Relaxed surfaces of LaSc3Se6 (P21/m)

Miller indices refer to the conventional cell with roughly a = 11.3 Å, b = 4.0 Å, c = 11.5 Å, beta = 109.5°. A slab's termination, or an adsorbate's site, needn't be the most stable one. Unless it was free, the lattice is the bulk crystal's, which may come from another functional.

A (30-1) slab (6 La, 18 Sc and 36 Se atoms), relaxed in r2SCAN:
60
Lattice="3.9962 0 0 0 32.3643 0 0 0 26.2577" pbc="T T F"
Se 2.997 10.276 7.815
Se 0.999 26.616 8.131
Se 2.997 30.27 8.108
Se 2.997 6.094 8.411
Se 2.997 22.999 8.35
Se 2.997 2.515 8.616
Sc 0.999 4.293 8.992
La 0.999 8.49 9.058
Se 0.999 15.128 9.434
Sc 0.999 28.992 9.373
La 2.997 12.671 9.477
Se 0.999 18.857 9.501
Sc 2.997 25.553 9.458
Sc 2.997 0.03 9.671
Sc 2.997 17.14 9.658
Sc 0.999 22.121 9.788
Se 0.999 11.011 10.876
Se 0.999 31.283 10.911
Se 2.997 27.848 11.06
Se 0.999 24.389 11.157
Se 2.997 8.161 11.48
Se 0.999 4.758 11.646
Se 2.997 21.288 11.61
Se 2.997 1.446 12.071
Se 2.997 17.056 12.224
Se 2.997 13.471 12.37
Sc 0.999 15.158 12.61
La 0.999 19.411 12.829
Sc 2.997 10.677 12.885
Sc 0.999 7.125 13.012
Sc 2.997 3.795 13.246
Sc 0.999 0.243 13.373
La 2.997 23.873 13.429
Sc 2.997 28.125 13.648
Se 0.999 29.813 13.887
Se 0.999 26.228 14.033
Se 0.999 9.474 14.187
Se 2.997 6.161 14.611
Se 0.999 21.996 14.648
Se 0.999 2.759 14.778
Se 2.997 18.895 15.101
Se 0.999 15.436 15.198
Se 2.997 12.001 15.347
Se 2.997 32.273 15.381
Sc 2.997 21.163 16.47
Sc 0.999 10.89 16.586
Sc 0.999 26.144 16.6
Sc 0.999 17.731 16.799
Se 2.997 24.427 16.757
Se 2.997 28.155 16.824
La 0.999 30.613 16.781
Sc 2.997 14.291 16.885
La 2.997 2.43 17.2
Sc 2.997 6.627 17.265
Se 0.999 8.405 17.642
Se 0.999 4.826 17.847
Se 0.999 20.284 17.908
Se 0.999 13.014 18.15
Se 2.997 16.668 18.127
Se 0.999 0.644 18.443

A (20-1) slab (4 La, 12 Sc and 24 Se atoms), relaxed in r2SCAN with the first 13 atoms held:
40
Lattice="3.9962 0 0 0 21.868 0 0 0 27.4626" pbc="T T F"
Sc 2.997 2.366 11.871
Sc 0.999 5.814 12.518
Sc 2.997 9.4 12.971
Se 2.997 12.151 13.09
Se 0.999 1.016 13.19
Se 2.997 19.927 13.376
Sc 0.999 13.824 13.47
Se 2.997 15.726 13.575
Se 2.997 4.442 13.733
Se 0.999 8.006 14.087
La 0.999 17.918 14.447
La 2.997 0.278 15.498
Se 2.997 10.19 15.858
Se 2.997 10.005 7.933
La 0.999 8.235 9.083
La 2.997 12.078 10.086
Se 2.997 0.058 10.263
Se 0.999 14.346 10.419
Se 0.999 3.768 10.723
Se 0.999 17.928 10.935
Se 2.997 7.148 11.007
Sc 2.997 16.272 11.039
Se 0.999 10.206 11.142
Sc 0.999 20.841 11.566
Se 0.999 13.639 16.059
Se 0.999 2.575 16.337
Se 0.999 20.132 16.428
Se 2.997 17.091 16.589
Sc 2.997 4.542 16.859
Sc 0.999 8.926 16.859
Se 0.999 6.282 17.217
Sc 2.997 12.283 17.634
Sc 0.999 15.748 18.079
Sc 2.997 19.24 18.269
Se 0.999 10.822 18.7
Se 2.997 0.095 18.751
Sc 0.999 1.949 18.856
Se 2.997 14.436 19.187
Se 2.997 3.643 19.325
Se 0.999 18.065 19.521

A (10-1) slab (4 La, 12 Sc and 24 Se atoms), relaxed in r2SCAN with the first 20 atoms held:
40
Lattice="3.9962 0 0 0 13.0895 0 0 0 32.7887" pbc="T T F"
Sc 2.997 11.023 12.32
Se 0.999 3.305 12.455
Se 0.999 9.288 12.739
Sc 2.997 4.984 13.358
Se 2.997 0.374 13.595
Se 0.999 6.337 14.412
Sc 0.999 1.727 14.649
Se 2.997 10.513 15.269
Se 2.997 3.406 15.552
Sc 0.999 8.777 15.687
Se 0.999 0.501 17.101
Se 2.997 7.294 17.154
La 0.999 5.02 17.271
Sc 2.997 11.832 17.619
Se 0.999 10.05 18.241
Se 2.997 3.372 19.048
Sc 0.999 1.59 19.669
La 2.997 8.402 20.017
Se 0.999 6.129 20.135
Se 2.997 12.922 20.187
Se 2.997 0.386 7.74
Se 0.999 6.906 7.886
La 0.999 11.565 8.253
Sc 2.997 5.302 8.641
Se 0.999 3.454 8.905
Se 2.997 9.73 9.655
Sc 0.999 8.001 10.34
La 2.997 1.766 10.581
Se 0.999 12.568 10.943
Se 2.997 6.327 11.038
Sc 2.997 4.718 21.453
Se 0.999 9.979 21.739
Se 0.999 3.032 22.017
Se 2.997 6.841 23.004
Sc 2.997 11.554 22.957
Sc 0.999 8.461 23.863
Se 0.999 12.896 23.945
Sc 0.999 2.328 24.565
Se 2.997 9.805 24.942
Se 2.997 3.434 25.545

A (10-2) slab (4 La, 12 Sc and 24 Se atoms), relaxed in r2SCAN with the first 11 atoms held:
40
Lattice="3.9962 0 0 0 21.5672 0 0 0 27.4851" pbc="T T F"
Sc 0.999 20.851 12.263
Sc 2.997 2.779 12.498
Se 0.999 10.648 13.475
Se 0.999 15.003 13.453
Sc 2.997 16.879 13.659
Se 2.997 0.411 13.799
Se 0.999 6.931 13.791
Se 0.999 18.689 13.948
Se 0.999 3.547 14.032
Sc 2.997 8.677 14.16
La 2.997 12.751 14.347
Se 0.999 3.001 7.676
Se 0.999 20.197 7.72
Se 0.999 16.553 8.19
Sc 2.997 4.826 8.322
Se 0.999 6.59 8.31
La 2.997 0.737 8.647
Sc 2.997 18.311 8.706
Se 2.997 13.074 10.512
Sc 0.999 15.243 10.534
La 0.999 10.895 10.637
Se 2.997 20.094 10.721
Se 0.999 1.634 10.914
Se 2.997 8.722 10.903
Se 2.997 4.981 10.951
Sc 0.999 6.749 11.021
Se 2.997 16.83 11.011
La 0.999 1.041 16.148
Sc 0.999 5.106 16.161
Se 2.997 16.715 16.202
Se 2.997 10.384 16.347
Se 2.997 6.747 16.543
Se 0.999 13.665 16.464
Sc 0.999 18.383 16.883
Se 2.997 3.076 17.063
Se 2.997 20.304 17.155
Sc 0.999 11.563 17.884
Sc 2.997 14.971 18.204
Se 0.999 16.494 19.032
Se 2.997 12.499 19.357
